Relaxed structures: LaGaAl

In LaGaAl, every Al atom was replaced by Si or Zn. Each began in the structure of LaGaAl, and the atoms and the lattice relaxed within its symmetry.

LaGaAl (C2/m), relaxed in PBEsol (our DFT code):
{"group": "C2/m", "cell": {"a": 10.794, "b": 4.362, "c": 7.242, "beta": 127.47}, "sites": [["Al", "4i", 0.1534, 0.5, 0.0877], ["Ga", "4i", 0.1845, 0.5, 0.7456], ["La", "4i", 0.0578, 0, 0.3273]]}

LaGaAl (C2/m), relaxed in SG4 (VASP):
{"group": "C2/m", "cell": {"a": 10.799, "b": 4.367, "c": 7.247, "beta": 127.79}, "sites": [["Al", "4i", 0.1542, 0.5, 0.0887], ["Ga", "4i", 0.1828, 0.5, 0.7439], ["La", "4i", 0.0581, 0, 0.3262]]}

LaGaAl (C2/m), relaxed in r2SCAN+D4+SOC (our DFT code):
{"group": "C2/m", "cell": {"a": 10.879, "b": 4.364, "c": 7.298, "beta": 126.93}, "sites": [["Al", "4i", 0.1513, 0.5, 0.086], ["Ga", "4i", 0.1912, 0.5, 0.7554], ["La", "4i", 0.0569, 0, 0.3273]]}

LaGaAl (C2/m), relaxed in HSE06 (our DFT code):
{"group": "C2/m", "cell": {"a": 10.964, "b": 4.391, "c": 7.347, "beta": 127.5}, "sites": [["Al", "4i", 0.1524, 0.5, 0.0863], ["Ga", "4i", 0.1872, 0.5, 0.7498], ["La", "4i", 0.058, 0, 0.3243]]}

LaGaAl (C2/m), relaxed in LDA (CP2K):
{"group": "C2/m", "cell": {"a": 10.756, "b": 4.311, "c": 7.208, "beta": 127.45}, "sites": [["Al", "4i", 0.1522, 0.5, 0.0871], ["Ga", "4i", 0.1864, 0.5, 0.7497], ["La", "4i", 0.0592, 0, 0.3281]]}

LaGaSi (C2/m), relaxed in r2SCAN (our DFT code):
{"group": "C2/m", "cell": {"a": 11.519, "b": 4.148, "c": 7.116, "beta": 127.83}, "sites": [["Ga", "4i", 0.1796, 0.5, 0.5994], ["La", "4i", 0.0557, 0, 0.8059], ["Si", "4i", 0.1715, 0.5, 0.2159]]}

LaGaSi (C2/m), relaxed in PBEsol (our DFT code):
{"group": "C2/m", "cell": {"a": 11.208, "b": 4.149, "c": 7.055, "beta": 128.65}, "sites": [["Ga", "4i", 0.1819, 0.5, 0.7613], ["La", "4i", 0.0599, 0, 0.3141], ["Si", "4i", 0.1558, 0.5, 0.1116]]}

LaGaSi (C2/m), relaxed in SG4 (VASP):
{"group": "C2/m", "cell": {"a": 11.16, "b": 4.151, "c": 7.052, "beta": 128.86}, "sites": [["Ga", "4i", 0.1821, 0.5, 0.7618], ["La", "4i", 0.0606, 0, 0.315], ["Si", "4i", 0.1541, 0.5, 0.1098]]}

LaGaSi (C2/m), relaxed in r2SCAN+D4+SOC (our DFT code):
{"group": "C2/m", "cell": {"a": 11.447, "b": 4.14, "c": 7.089, "beta": 127.94}, "sites": [["Ga", "4i", 0.1791, 0.5, 0.5999], ["La", "4i", 0.0559, 0, 0.806], ["Si", "4i", 0.1709, 0.5, 0.2155]]}

LaGaSi (C2/m), relaxed in HSE06 (our DFT code):
{"group": "C2/m", "cell": {"a": 11.383, "b": 4.161, "c": 7.159, "beta": 128.45}, "sites": [["Ga", "4i", 0.1774, 0.5, 0.6004], ["La", "4i", 0.0586, 0, 0.8096], ["Si", "4i", 0.1663, 0.5, 0.2124]]}

LaGaSi (C2/m), relaxed in LDA (CP2K):
{"group": "C2/m", "cell": {"a": 11.204, "b": 4.128, "c": 7.034, "beta": 128.86}, "sites": [["Ga", "4i", 0.1771, 0.5, 0.6015], ["La", "4i", 0.0589, 0, 0.8078], ["Si", "4i", 0.1635, 0.5, 0.2102]]}

LaGaZn (C2/m), relaxed in SG4 (VASP):
{"group": "C2/m", "cell": {"a": 10.53, "b": 4.577, "c": 7.502, "beta": 134.22}, "sites": [["Ga", "4i", 0.0572, 0, 0.395], ["La", "4i", 0.248, 0, 0.2082], ["Zn", "4i", 0.0609, 0.5, 0.2242]]}

LaGaZn (C2/m), relaxed in r2SCAN+D4+SOC (our DFT code):
{"group": "C2/m", "cell": {"a": 10.659, "b": 4.613, "c": 7.558, "beta": 134.2}, "sites": [["Ga", "4i", 0.0553, 0, 0.3938], ["La", "4i", 0.248, 0, 0.2129], ["Zn", "4i", 0.0592, 0.5, 0.2225]]}

LaGaZn (C2/m), relaxed in HSE06 (our DFT code):
{"group": "C2/m", "cell": {"a": 10.766, "b": 4.651, "c": 7.672, "beta": 134.5}, "sites": [["Ga", "4i", 0.0533, 0, 0.3922], ["La", "4i", 0.2484, 0, 0.2163], ["Zn", "4i", 0.058, 0.5, 0.2224]]}

LaGaZn (C2/m), relaxed in LDA (CP2K):
{"group": "C2/m", "cell": {"a": 10.494, "b": 4.525, "c": 7.455, "beta": 134.14}, "sites": [["Ga", "4i", 0.0547, 0, 0.3922], ["La", "4i", 0.2478, 0, 0.2091], ["Zn", "4i", 0.0581, 0.5, 0.2214]]}

LaGaZn (C2/m), held on the lattice of LaGaAl, relaxed in r2SCAN (our DFT code):
{"group": "C2/m", "cell": {"a": 10.924, "b": 4.377, "c": 7.331, "beta": 126.91}, "sites": [["Ga", "4i", 0.2016, 0.5, 0.7777], ["La", "4i", 0.046, 0, 0.3163], ["Zn", "4i", 0.1473, 0.5, 0.0881]]}

LaGaZn (C2/m), held on the lattice of LaGaAl, relaxed in PBEsol (our DFT code):
{"group": "C2/m", "cell": {"a": 10.794, "b": 4.362, "c": 7.24, "beta": 127.46}, "sites": [["Ga", "4i", 0.1972, 0.5, 0.7708], ["La", "4i", 0.047, 0, 0.3186], ["Zn", "4i", 0.1481, 0.5, 0.091]]}

LaGaZn (C2/m), held on the lattice of LaGaAl, relaxed in SG4 (VASP):
{"group": "C2/m", "cell": {"a": 10.8, "b": 4.367, "c": 7.248, "beta": 127.81}, "sites": [["Ga", "4i", 0.1951, 0.5, 0.7685], ["La", "4i", 0.0479, 0, 0.3181], ["Zn", "4i", 0.149, 0.5, 0.0919]]}

LaGaZn (C2/m), held on the lattice of LaGaAl, relaxed in r2SCAN+D4+SOC (our DFT code):
{"group": "C2/m", "cell": {"a": 10.877, "b": 4.364, "c": 7.299, "beta": 126.94}, "sites": [["Ga", "4i", 0.2013, 0.5, 0.7772], ["La", "4i", 0.0463, 0, 0.3175], ["Zn", "4i", 0.1472, 0.5, 0.0882]]}

LaGaZn (C2/m), held on the lattice of LaGaAl, relaxed in HSE06 (our DFT code):
{"group": "C2/m", "cell": {"a": 10.962, "b": 4.391, "c": 7.348, "beta": 127.49}, "sites": [["Ga", "4i", 0.1955, 0.5, 0.7691], ["La", "4i", 0.0471, 0, 0.3147], ["Zn", "4i", 0.15, 0.5, 0.0907]]}

LaGaZn (C2/m), held on the lattice of LaGaAl, relaxed in LDA (CP2K):
{"group": "C2/m", "cell": {"a": 10.757, "b": 4.311, "c": 7.208, "beta": 127.45}, "sites": [["Ga", "4i", 0.1989, 0.5, 0.7761], ["La", "4i", 0.0511, 0, 0.3215], ["Zn", "4i", 0.1468, 0.5, 0.0887]]}
